Relaxed structures from a DFT study of interstitial B at the Σ7 (321)[-111] symmetric tilt grain boundary in CsCl-type NiAl

They can include metastable forms and reference structures, such as a clean host or a free molecule. Learned potentials proposed many of the starting structures, and made any amorphous part.

A slab (Al102BNi102), relaxed in r2SCAN with the first 30 atoms held:
205
Lattice="8.267 -6.1864 0 6.6136 6.1864 0 0 0 38.38" pbc="T T F"
Al 2.469 1.008 17.353
Al 7.429 1.008 17.353
Al 12.389 1.008 17.353
Ni 3.372 -1.266 17.664
Ni 8.333 -1.266 17.664
Ni 13.293 -1.266 17.664
Al 5.861 -1.213 17.665
Al 10.822 -1.213 17.665
Al 7.515 4.973 17.665
Ni 8.164 -5.253 17.869
Ni 4.858 0.933 17.869
Ni 9.818 0.933 17.869
Al 9.157 -3.253 18.703
Ni 6.627 -3.219 18.742
Al 5.85 2.933 18.703
Al 10.81 2.933 18.703
Ni 3.32 2.967 18.742
Ni 8.281 2.967 18.742
Ni 4.914 -1.077 19.807
Ni 9.875 -1.077 19.807
Al 2.439 -1.022 19.806
Al 7.399 -1.022 19.806
Al 12.36 -1.022 19.806
Ni 6.568 5.109 19.807
Al 7.417 -4.951 20.29
Al 4.11 1.235 20.29
Al 9.071 1.235 20.29
Ni 1.628 1.28 20.394
Ni 6.588 1.28 20.394
Ni 11.548 1.28 20.394
Al 4.247 -3.045 6.324
Al 12.497 0.85 6.363
Al 2.535 1.053 6.481
Ni 8.292 -5.306 6.639
Al 7.657 1.085 6.568
Ni 5.031 1.003 6.668
Ni 10.111 0.992 6.769
Al 10.873 -1.265 7.12
Al 5.961 -1.139 7.067
Al 7.592 4.941 7.122
Ni 3.416 -1.031 7.199
Ni 13.368 -1.201 7.325
Ni 8.417 -1.087 7.329
Ni 6.462 -3.458 7.842
Al 9.091 -3.388 7.816
Ni 3.451 2.786 7.947
Al 5.965 2.795 7.875
Ni 8.84 2.886 7.918
B 10.862 2.33 8.421
Al 7.523 -5.62 8.778
Al 4.227 0.539 8.801
Ni 6.676 0.528 8.78
Ni 11.684 0.511 8.786
Ni 1.727 0.622 8.767
Al 9.181 0.558 8.843
Ni 4.912 -1.944 9.2
Al 7.454 -1.718 9.437
Ni 9.996 -1.709 9.456
Al 12.506 -1.698 9.507
Al 2.55 -1.571 9.508
Ni 6.724 4.508 9.476
Al 2.593 2.329 10.243
Al 7.566 2.326 10.206
Al 5.892 -3.895 10.254
Ni 8.384 -3.858 10.268
Ni 5.107 2.288 10.257
Ni 10.031 2.346 10.28
Al 5.848 0.039 11.005
Al 0.901 0.107 11.034
Ni 8.308 0.065 11.012
Al 10.815 0.075 11.046
Ni 13.287 0.092 11.02
Ni 3.378 0.133 11.059
Al 4.233 -2.097 11.77
Ni 6.723 -2.138 11.779
Al 9.187 -2.109 11.799
Ni 11.666 -2.124 11.792
Al 5.883 4.075 11.797
Ni 8.352 4.075 11.775
Ni 6.69 1.863 12.531
Ni 11.646 1.882 12.546
Al 7.525 -4.332 12.562
Ni 10 -4.304 12.562
Al 4.228 1.867 12.562
Al 9.169 1.856 12.555
Al 2.589 -0.356 13.295
Al 7.55 -0.361 13.285
Al 12.512 -0.351 13.29
Ni 5.077 -0.345 13.318
Ni 10.038 -0.336 13.342
Ni 6.734 5.845 13.332
Al 5.885 -2.559 14.076
Ni 8.371 -2.607 14.133
Al 10.848 -2.551 14.087
Ni 5.059 3.588 14.131
Al 7.537 3.627 14.074
Ni 10.019 3.59 14.123
Ni 6.634 -4.761 14.839
Ni 3.327 1.429 14.837
Ni 8.284 1.426 14.828
Al 9.155 -4.801 14.904
Al 5.849 1.389 14.889
Al 10.808 1.396 14.896
Ni 1.858 -0.795 15.542
Ni 6.813 -0.793 15.535
Ni 11.775 -0.783 15.543
Al 4.278 -0.729 15.571
Al 9.236 -0.724 15.578
Al 5.932 5.456 15.575
Ni 5.026 -3.037 16.349
Ni 9.983 -3.036 16.345
Ni 6.679 3.148 16.343
Al 7.507 -3.15 16.431
Al 4.202 3.037 16.43
Al 9.161 3.038 16.425
Al 4.008 -2.751 21.327
Ni 6.446 -2.78 21.261
Al 8.967 -2.751 21.327
Ni 11.405 -2.78 21.26
Al 5.662 3.436 21.327
Ni 8.1 3.406 21.26
Al 0.785 -0.502 21.992
Ni 3.281 -0.479 21.967
Al 5.745 -0.502 21.992
Ni 8.241 -0.479 21.967
Al 10.705 -0.502 21.992
Ni 13.201 -0.479 21.967
Ni 8.153 -4.515 22.727
Ni 4.846 1.672 22.727
Ni 9.806 1.671 22.727
Al 2.381 1.668 22.752
Al 7.341 1.668 22.752
Al 12.302 1.669 22.752
Ni 4.89 -2.286 23.543
Al 7.353 -2.288 23.516
Ni 9.851 -2.286 23.543
Al 12.314 -2.288 23.515
Ni 6.544 3.9 23.543
Al 9.007 3.899 23.515
Ni 1.589 -0.087 24.286
Al 4.06 -0.08 24.293
Ni 6.55 -0.088 24.286
Al 9.021 -0.08 24.293
Ni 11.51 -0.087 24.286
Al 13.981 -0.08 24.293
Al 8.999 -4.068 25.035
Al 5.693 2.118 25.035
Al 10.653 2.119 25.035
Ni 6.523 -4.063 25.052
Ni 3.216 2.124 25.051
Ni 8.176 2.123 25.052
Ni 3.231 -1.849 25.814
Al 5.711 -1.846 25.832
Ni 8.191 -1.849 25.815
Al 10.671 -1.846 25.832
Ni 4.884 4.337 25.815
Al 7.365 4.34 25.832
Ni 8.176 -5.825 26.602
Al 2.395 0.36 26.588
Ni 4.869 0.362 26.602
Al 7.356 0.36 26.588
Ni 9.829 0.362 26.602
Al 12.316 0.36 26.588
Ni 4.845 -3.622 27.324
Al 7.336 -3.621 27.339
Ni 9.805 -3.621 27.323
Al 4.029 2.566 27.339
Ni 6.498 2.565 27.323
Al 8.989 2.566 27.339
Al 4.061 -1.401 28.136
Ni 6.553 -1.397 28.135
Al 9.021 -1.401 28.136
Ni 11.514 -1.397 28.135
Al 5.714 4.785 28.136
Ni 8.207 4.789 28.135
Al 9.004 -5.382 28.884
Ni 3.228 0.773 28.905
Al 5.697 0.805 28.884
Ni 8.188 0.773 28.905
Al 10.657 0.805 28.884
Ni 13.149 0.773 28.905
Al 5.677 -3.171 29.576
Ni 8.15 -3.156 29.598
Al 10.637 -3.171 29.576
Ni 4.843 3.03 29.598
Al 7.33 3.016 29.576
Ni 9.803 3.03 29.598
Ni 4.909 -0.939 30.438
Ni 9.869 -0.939 30.438
Ni 6.563 5.247 30.438
Al 2.399 -0.943 30.556
Al 7.359 -0.943 30.557
Al 12.319 -0.943 30.556
Ni 1.572 1.298 31.058
Ni 6.532 1.299 31.058
Ni 11.492 1.298 31.058
Al 7.365 -4.97 31.259
Al 4.058 1.216 31.259
Al 9.018 1.216 31.259
Ni 6.455 -2.83 31.722
Ni 11.415 -2.83 31.721
Ni 8.109 3.356 31.721
Al 4.021 -2.767 31.887
Al 8.981 -2.767 31.887
Al 5.674 3.419 31.886
